Relaxed point defects in Au2MgHfO4 (Pbcm)

Each is one defect in a periodic cell, named by the atoms that it adds and removes. Nearby atoms may have rearranged, and its site needn't be the most stable one. Unless it was free, the lattice is the bulk crystal's, which may come from another functional.

N in place of one O atom (Au32Hf16Mg16NO63, charge +1), loosely relaxed in r2SCAN:
128
Lattice="-6.3849 -11.0451 0 6.3849 -11.0451 0 -6.3849 0 12.2707" pbc="T T T"
Mg -0.75 -20.687 0.02
Hf -2.329 -17.936 0.045
Hf 2.279 -9.662 0.036
Mg -0.777 -4.138 0.027
Hf 2.299 -4.118 0.023
Mg 0.775 -1.37 0.011
Hf -4.01 -9.724 0.111
Hf 2.303 -15.153 0.192
O -2.401 -5.15 0.879
O -0.791 -18.852 0.996
O 0.754 -16.157 1.019
O -2.434 -16.099 1.014
O -0.806 -13.372 0.992
O -3.951 -13.342 0.995
O 2.434 -13.283 1.014
O -2.375 -10.715 1.018
O -5.581 -10.594 1.034
O 0.768 -10.572 1.027
O 3.942 -10.587 0.983
O 2.379 -7.794 0.999
O 0.811 -5.09 1.013
O -0.845 -2.281 0.991
O -1.597 -8.004 1.142
N -3.192 -7.99 1.166
Au -2.404 -5.075 2.971
Au -0.804 -2.304 3.048
Au -0.759 -18.87 3.053
Au -2.41 -16.089 3.077
Au 0.785 -16.143 3.076
Au -0.783 -13.373 3.053
Au -3.984 -13.347 3.068
Au 2.406 -13.321 3.077
Au -2.372 -10.668 3.097
Au -5.573 -10.582 3.092
Au 0.776 -10.578 3.085
Au 3.967 -10.576 3.052
Au -3.806 -7.856 3.069
Au -0.902 -7.858 3.118
Au 2.36 -7.806 3.07
Au 0.798 -5.093 3.074
O -2.431 -21.626 5.12
O -3.98 -18.872 5.133
O -5.556 -16.096 5.127
O -2.427 -16.078 5.136
O -3.967 -13.354 5.139
O -7.181 -13.342 5.102
O -0.792 -13.35 5.113
O -5.549 -10.562 5.142
O 0.805 -10.573 5.141
O -7.16 -7.827 5.102
O -5.582 -5.063 5.125
O -2.436 -5.06 5.069
O -3.972 -2.294 5.134
O -2.426 -10.561 5.162
O -3.998 -7.839 5.151
O -0.737 -7.834 5.157
Hf -2.297 -17.939 6.047
Mg -7.157 -15.178 6.107
Mg -0.774 -15.177 6.146
Hf -8.68 -12.417 6.107
Mg -5.606 -12.417 6.128
Hf -2.296 -12.419 6.092
Mg 0.775 -12.422 6.147
Mg -7.149 -9.656 6.122
Mg -5.608 -6.902 6.149
Hf -2.303 -6.895 6.064
Hf -4.082 -4.136 6.122
Mg -5.601 -17.94 6.169
Hf -4.086 -15.171 6.181
Hf -4.083 -9.651 6.214
Mg -0.765 -9.656 6.19
Hf 2.3 -9.66 6.155
O -2.403 -19.763 7.081
O -3.942 -17.032 7.131
O -0.831 -17.033 7.136
O -2.415 -14.241 7.144
O -7.192 -11.495 7.127
O -3.953 -11.514 7.142
O -2.413 -8.703 7.148
O -3.938 -5.973 7.114
O -0.833 -5.966 7.117
O -2.416 -3.215 7.105
O -3.949 -0.456 7.139
O -5.591 -14.253 7.168
O -0.816 -11.51 7.153
O -5.589 -8.731 7.206
O 0.832 -8.743 7.217
O -5.57 -3.222 7.155
Au -8.778 -8.784 9.122
Au -7.226 -17 9.163
Au -4.034 -17.006 9.186
Au -8.788 -14.273 9.172
Au -5.569 -14.262 9.233
Au -2.421 -14.261 9.214
Au -10.353 -11.502 9.208
Au -7.165 -11.511 9.175
Au -3.987 -11.496 9.201
Au -0.782 -11.472 9.2
Au -2.414 -8.726 9.22
Au -7.145 -5.976 9.179
Au -3.95 -5.965 9.176
Au -5.591 -3.204 9.211
Au -5.522 -19.746 9.288
Au -5.631 -8.715 9.275
O -7.283 -17.007 11.217
O -8.816 -14.305 11.244
O -7.164 -11.53 11.228
O -8.801 -8.826 11.155
O -7.072 -5.971 11.247
O -3.925 -5.94 11.246
O -4.108 -16.976 11.262
O -5.521 -14.295 11.294
O -2.468 -14.278 11.281
O -10.326 -11.488 11.28
O -3.99 -11.466 11.268
O -0.772 -11.449 11.255
O -2.452 -8.722 11.292
O -5.582 -3.207 11.27
O -5.435 -19.704 11.383
O -5.678 -8.684 11.368
Hf -8.779 -6.849 11.795
Mg -5.74 -17.859 12.147
Mg -7.164 -15.189 12.238
Hf -8.669 -12.471 12.2
Hf -2.295 -12.408 12.171
Mg -7.218 -9.733 12.249
Mg -5.5 -6.82 12.15
Mg -5.611 -12.427 12.268

N in place of one O atom (Au64Hf32Mg32NO127, charge -1), relaxed in r2SCAN:
256
Lattice="0 11.0451 -12.2707 0 11.0451 12.2707 12.7698 11.0451 0" pbc="T T T"
O 0.775 11.467 -11.261
O 7.195 17.03 -11.266
Au 0.784 11.483 -9.209
Au 5.608 14.249 -9.204
Au 2.414 14.28 -9.192
Au 7.179 17.017 -9.213
Au 3.979 17.052 -9.208
Au 8.787 19.799 -9.215
Au 11.975 19.772 -9.214
Au 10.367 22.555 -9.213
O 7.192 17.025 -7.156
O 5.577 19.785 -7.162
O 11.962 19.786 -7.157
O 2.421 8.739 -7.147
O 0.807 11.503 -7.149
O 3.958 11.51 -7.141
O 2.422 14.268 -7.092
O 5.576 14.264 -7.145
O 8.808 14.266 -7.142
O 3.96 17.023 -7.136
O 10.346 17.025 -7.142
O 8.808 19.786 -7.145
O 10.346 22.548 -7.142
O 11.966 25.306 -7.147
Hf 4.082 9.669 -6.161
Mg 0.776 9.667 -6.144
Hf 2.297 12.428 -6.14
Mg 5.609 12.427 -6.14
Mg 0.776 15.187 -6.129
Hf 4.081 15.187 -6.138
Mg 7.155 15.188 -6.14
Hf 10.469 15.188 -6.142
Mg 5.607 17.948 -6.144
Hf 8.683 17.949 -6.146
Mg 11.995 17.95 -6.142
Hf 2.3 17.95 -6.149
Mg 7.157 20.71 -6.149
Hf 10.469 20.71 -6.147
Hf 8.683 23.473 -6.148
Mg 11.995 23.47 -6.139
O 0.806 7.829 -5.134
O 2.428 10.582 -5.14
O 5.576 10.584 -5.136
O 0.8 13.343 -5.117
O 3.966 13.346 -5.133
O 7.196 13.348 -5.129
O 2.425 16.127 -5.13
O 5.58 16.116 -5.121
O 8.808 16.113 -5.146
O 11.959 16.112 -5.128
O 3.961 18.88 -5.148
O 7.192 18.874 -5.134
O 10.344 18.874 -5.146
O 5.577 21.634 -5.142
O 8.807 21.634 -5.149
O 11.958 21.631 -5.13
O 10.341 24.396 -5.145
O 11.958 27.158 -5.127
Au 2.415 5.069 -3.069
Au 0.79 7.848 -3.078
Au 3.979 7.825 -3.087
Au 2.405 10.585 -3.074
Au 5.59 10.599 -3.079
Au 8.786 10.583 -3.078
Au 3.984 13.336 -3.067
Au 10.364 13.335 -3.079
Au 0.79 13.359 -3.064
Au 7.178 13.361 -3.073
Au 2.404 16.11 -3.064
Au 5.592 16.122 -3.069
Au 8.786 16.106 -3.077
Au 11.98 16.119 -3.07
Au 0.791 18.881 -3.075
Au 3.979 18.854 -3.08
Au 7.179 18.884 -3.078
Au 10.365 18.86 -3.077
Au 5.597 21.644 -3.087
Au 8.788 21.628 -3.079
Au 11.974 21.644 -3.074
Au 7.18 24.405 -3.082
Au 10.365 24.383 -3.075
Au 11.973 27.165 -3.072
O 0.799 2.287 -1.018
O 2.44 5.083 -1.012
O 0.8 7.843 -1.027
O 7.193 7.83 -1.027
O 3.957 7.851 -1.022
O 2.422 10.6 -1.005
O 5.574 10.594 -1.023
O 8.807 10.59 -1.01
O 10.34 13.344 -1.013
O 0.808 13.351 -1.01
O 3.958 13.353 -1
O 7.189 13.351 -1.019
O 2.422 16.106 -0.997
O 5.575 16.11 -1.013
O 8.8 16.115 -1.011
O 11.975 16.111 -1.015
O 3.955 18.847 -1.014
O 0.807 18.864 -1.019
O 7.193 18.871 -1.023
O 10.344 18.874 -1.008
O 2.418 21.62 -1.008
O 5.597 21.642 -1.036
O 8.807 21.635 -1.01
O 11.963 21.639 -1.019
O 3.956 24.406 -0.991
O 7.202 24.388 -1.031
O 10.348 24.396 -1.006
O 8.811 27.159 -1.01
O 11.962 27.154 -1.017
O 10.344 29.915 -1.01
Hf 4.068 20.727 -0.069
Mg 0.792 4.131 0.033
Hf 2.301 6.893 -0.029
Mg 5.6 6.889 -0.032
Mg 0.774 9.665 -0.006
Hf 4.083 9.662 -0.003
Mg 7.156 9.665 -0.014
Hf 10.47 9.661 -0.006
Hf 2.301 12.426 0.003
Mg 5.609 12.427 -0.007
Hf 8.686 12.426 -0.006
Mg 12.003 12.419 -0.013
Mg 0.773 15.187 0
Hf 4.082 15.19 0.001
Mg 7.158 15.187 -0.005
Hf 10.475 15.186 -0.025
Hf 8.684 17.948 -0.007
Hf 2.299 17.952 0.005
Mg 5.605 17.955 -0.003
Mg 11.998 17.954 -0.006
Mg 0.782 20.72 -0.022
Mg 7.15 20.709 -0.005
Hf 10.465 20.714 -0.014
Mg 5.604 23.477 -0.014
Hf 8.678 23.473 -0.005
Mg 11.994 23.473 -0.004
Mg 7.137 26.237 -0.032
Hf 10.464 26.233 -0.007
Hf 8.678 28.995 -0.01
Mg 11.993 28.992 -0.009
Hf 4.036 4.112 0.123
Hf 2.299 23.539 0.099
O 0.798 6.017 1.007
O 3.964 6.034 0.996
O 5.581 8.741 0.998
O 8.803 8.741 0.989
O 2.424 8.75 0.985
O 0.804 11.503 1.011
O 3.962 11.506 0.997
O 7.189 11.501 1.003
O 10.339 11.498 0.989
O 2.423 14.263 1.004
O 5.577 14.262 1.011
O 8.805 14.265 0.987
O 11.926 14.259 1.013
O 0.801 17.021 1.01
O 3.961 17.021 1.001
O 7.189 17.026 1.005
O 10.342 17.023 0.985
O 2.432 19.779 0.988
O 5.559 19.79 0.99
O 8.807 19.787 0.989
O 11.954 19.794 1.005
O 3.982 22.511 0.992
O 7.193 22.544 1.003
O 10.346 22.547 0.991
O 5.63 25.293 1.015
O 8.809 25.311 0.988
O 11.958 25.309 1.009
O 10.343 28.07 0.991
O 11.961 30.824 1.001
N 2.423 3.228 1.079
Au 5.583 19.775 3.043
Au 0.79 5.986 3.062
Au 5.591 8.729 3.053
Au 2.403 8.757 3.052
Au 0.795 11.495 3.067
Au 3.979 11.512 3.064
Au 7.177 11.493 3.056
Au 11.967 14.25 3.066
Au 2.404 14.276 3.074
Au 5.587 14.253 3.067
Au 8.787 14.277 3.055
Au 0.79 17.013 3.064
Au 3.979 17.029 3.068
Au 7.175 17.016 3.059
Au 10.365 17.029 3.055
Au 2.407 19.795 3.053
Au 8.786 19.799 3.056
Au 11.973 19.777 3.059
Au 3.984 22.543 3.058
Au 7.177 22.537 3.057
Au 10.364 22.556 3.058
Au 8.785 25.324 3.057
Au 11.975 25.298 3.063
Au 10.364 28.077 3.059
O 0.805 5.978 5.122
O 2.421 8.744 5.123
O 0.814 11.508 5.122
O 3.955 11.51 5.131
O 7.191 11.503 5.111
O 2.427 14.262 5.142
O 5.569 14.268 5.122
O 8.807 14.265 5.126
O 0.805 17.023 5.118
O 3.96 17.016 5.135
O 7.19 17.024 5.114
O 10.346 17.025 5.126
O 5.577 19.785 5.104
O 8.809 19.787 5.125
O 11.963 19.787 5.115
O 7.191 22.549 5.114
O 10.347 22.549 5.127
O 11.964 25.31 5.118
Mg 0.776 9.667 6.128
Hf 4.082 9.667 6.118
Mg 5.608 12.429 6.128
Mg 0.775 15.187 6.136
Mg 7.156 15.189 6.13
Hf 10.471 15.188 6.124
Hf 2.3 17.95 6.127
Mg 5.609 17.949 6.127
Hf 8.684 17.949 6.123
Mg 11.996 17.949 6.128
Mg 7.157 20.71 6.121
Hf 10.469 20.71 6.125
Hf 8.684 23.472 6.123
Mg 11.997 23.473 6.129
Hf 2.3 12.429 6.156
Hf 4.085 15.187 6.16
O 0.808 7.83 7.139
O 2.428 10.585 7.13
O 3.962 13.348 7.142
O 0.801 13.353 7.149
O 7.191 13.35 7.133
O 2.419 16.117 7.13
O 8.808 16.113 7.123
O 3.961 18.878 7.116
O 7.192 18.875 7.133
O 10.344 18.874 7.123
O 8.808 21.635 7.122
O 11.961 21.635 7.133
O 10.345 24.395 7.123
O 5.581 16.116 7.151
Au 2.405 10.579 9.206
Au 0.791 13.347 9.21
Au 3.98 13.343 9.221
Au 5.587 16.122 9.222
Au 8.785 16.108 9.192
Au 7.179 18.887 9.189
Au 10.364 18.859 9.193
Au 11.969 21.639 9.188
O 11.947 21.624 11.24
O 5.561 16.107 11.263
